Relaxed structures: P4/mmm FeNi(101) on P-6m2 MoP(10-11)

4 cells of FeNi(101) on 3 of MoP(10-11), with [12-1] along [1-10-1]; the film is strained by −2.2% and −3.0% in the plane and +2.9% along its normal. The learned potential PET-MAD placed the film on the substrate, for up to three pairs of terminations. DFT then relaxed up to 6 Å on each side of the interface, with the rest of the substrate held and the rest of the film rigid, and the same atoms of each slab alone.

The interface (24 Fe, 18 Mo, 24 Ni and 18 P atoms), relaxed in r2SCAN+rVV10:
84
Lattice="4.8438 4.2347 0 -4.8438 4.2347 0 0 0 38.4" pbc="T T F"
P -0.002 1.174 7.508
P -1.617 5.409 7.508
P 1.612 5.409 7.508
Mo -3.231 3.618 8.018
Mo -0.002 3.618 8.018
Mo 3.227 3.618 8.018
P -1.617 2.971 9.648
P 1.612 2.971 9.648
P -0.003 7.205 9.648
Mo -0.002 1.138 10.009
Mo -1.617 5.373 10.009
Mo 1.613 5.373 10.009
P -3.232 4.771 11.741
P -0.003 4.771 11.741
P 3.227 4.771 11.741
Mo -1.616 2.959 12.098
Mo 1.614 2.959 12.098
Mo -0.001 7.194 12.098
P 0 2.38 13.858
P -1.618 6.614 13.858
P 1.613 6.613 13.867
Mo -3.231 4.802 14.178
Mo -0.008 4.799 14.179
Mo 3.233 4.799 14.178
P -1.619 4.188 15.904
P 1.613 4.192 15.896
P 0 8.423 15.903
Mo 0.008 2.383 16.304
Mo -1.628 6.618 16.304
Mo 1.612 6.636 16.309
P -1.589 1.787 18.284
P 1.612 1.778 18.317
Mo -1.619 4.175 18.268
Mo 1.612 4.245 18.254
P -0.031 6.022 18.283
Mo -0.002 8.409 18.267
Ni 1.605 7.01 20.077
Ni -0.853 2.755 20.383
Ni 1.605 2.757 20.385
Fe 0.351 4.862 20.434
Fe 2.857 4.862 20.437
Ni -0.783 6.99 20.381
Fe 0.424 0.716 20.556
Fe -2.06 4.95 20.554
Ni 1.603 5.59 22.414
Ni -0.826 1.347 22.508
Fe -2.038 3.444 22.464
Fe 0.386 3.453 22.468
Fe 2.821 3.453 22.469
Ni -0.811 5.582 22.506
Fe 0.401 7.679 22.464
Ni -3.24 5.595 22.554
Fe -2.034 2.11 24.54
Ni 1.603 4.232 24.536
Fe 0.396 6.344 24.54
Fe 0.387 2.116 24.565
Ni -3.241 4.216 24.56
Ni -0.82 4.22 24.554
Ni 4.026 4.219 24.555
Fe -2.025 6.35 24.565
Fe 0.391 0.695 26.625
Ni -0.819 2.813 26.625
Ni 1.602 2.813 26.625
Fe -2.03 4.93 26.625
Fe 0.391 4.93 26.625
Fe 2.813 4.93 26.625
Ni -0.819 7.047 26.625
Ni 1.602 7.047 26.625
Ni -0.819 1.403 28.723
Ni 1.602 1.403 28.723
Fe -2.03 3.52 28.723
Fe 0.391 3.52 28.723
Fe 2.813 3.52 28.723
Ni -0.82 5.637 28.723
Ni 1.602 5.637 28.723
Fe 0.391 7.755 28.723
Fe -2.03 2.11 30.822
Fe 0.391 2.11 30.822
Ni -3.241 4.228 30.822
Ni -0.819 4.228 30.822
Ni 1.602 4.228 30.822
Ni 4.024 4.228 30.822
Fe -2.03 6.345 30.822
Fe 0.391 6.345 30.822

The strained slab of P4/mmm FeNi(101) alone (24 Fe and 24 Ni atoms), relaxed in r2SCAN+rVV10:
48
Lattice="4.8438 4.2347 0 -4.8438 4.2347 0 0 0 24" pbc="T T F"
Fe 0.381 0.902 6.808
Fe -2.041 5.136 6.808
Fe 0.381 5.136 6.808
Fe 2.803 5.136 6.808
Ni -3.252 3.007 6.901
Ni -0.83 3.007 6.901
Ni 1.592 3.007 6.901
Ni -0.83 7.241 6.901
Ni -0.83 1.476 8.881
Ni 1.592 1.476 8.881
Fe -2.041 3.601 8.943
Fe 0.381 3.601 8.943
Fe 2.803 3.601 8.943
Ni -0.83 5.711 8.881
Ni 1.592 5.711 8.881
Fe 0.381 7.836 8.943
Fe -2.041 2.195 10.989
Fe 0.381 2.195 10.989
Ni -3.252 4.32 10.988
Ni -0.83 4.32 10.988
Ni 1.592 4.32 10.988
Ni 4.014 4.32 10.988
Fe -2.041 6.429 10.989
Fe 0.381 6.429 10.989
Fe 0.381 0.827 13.049
Ni -3.252 2.944 13.049
Ni -0.83 2.944 13.049
Ni 1.592 2.944 13.049
Fe -2.041 5.062 13.049
Fe 0.381 5.062 13.049
Fe 2.803 5.062 13.049
Ni -0.83 7.179 13.049
Ni -0.83 1.534 15.148
Ni 1.592 1.534 15.148
Fe -2.041 3.652 15.148
Fe 0.381 3.652 15.148
Fe 2.803 3.652 15.148
Ni -0.83 5.769 15.148
Ni 1.592 5.769 15.148
Fe 0.381 7.886 15.148
Fe -2.041 2.242 17.247
Fe 0.381 2.242 17.247
Ni -3.252 4.359 17.247
Ni -0.83 4.359 17.247
Ni 1.592 4.359 17.247
Ni 4.014 4.359 17.247
Fe -2.041 6.476 17.247
Fe 0.381 6.476 17.247
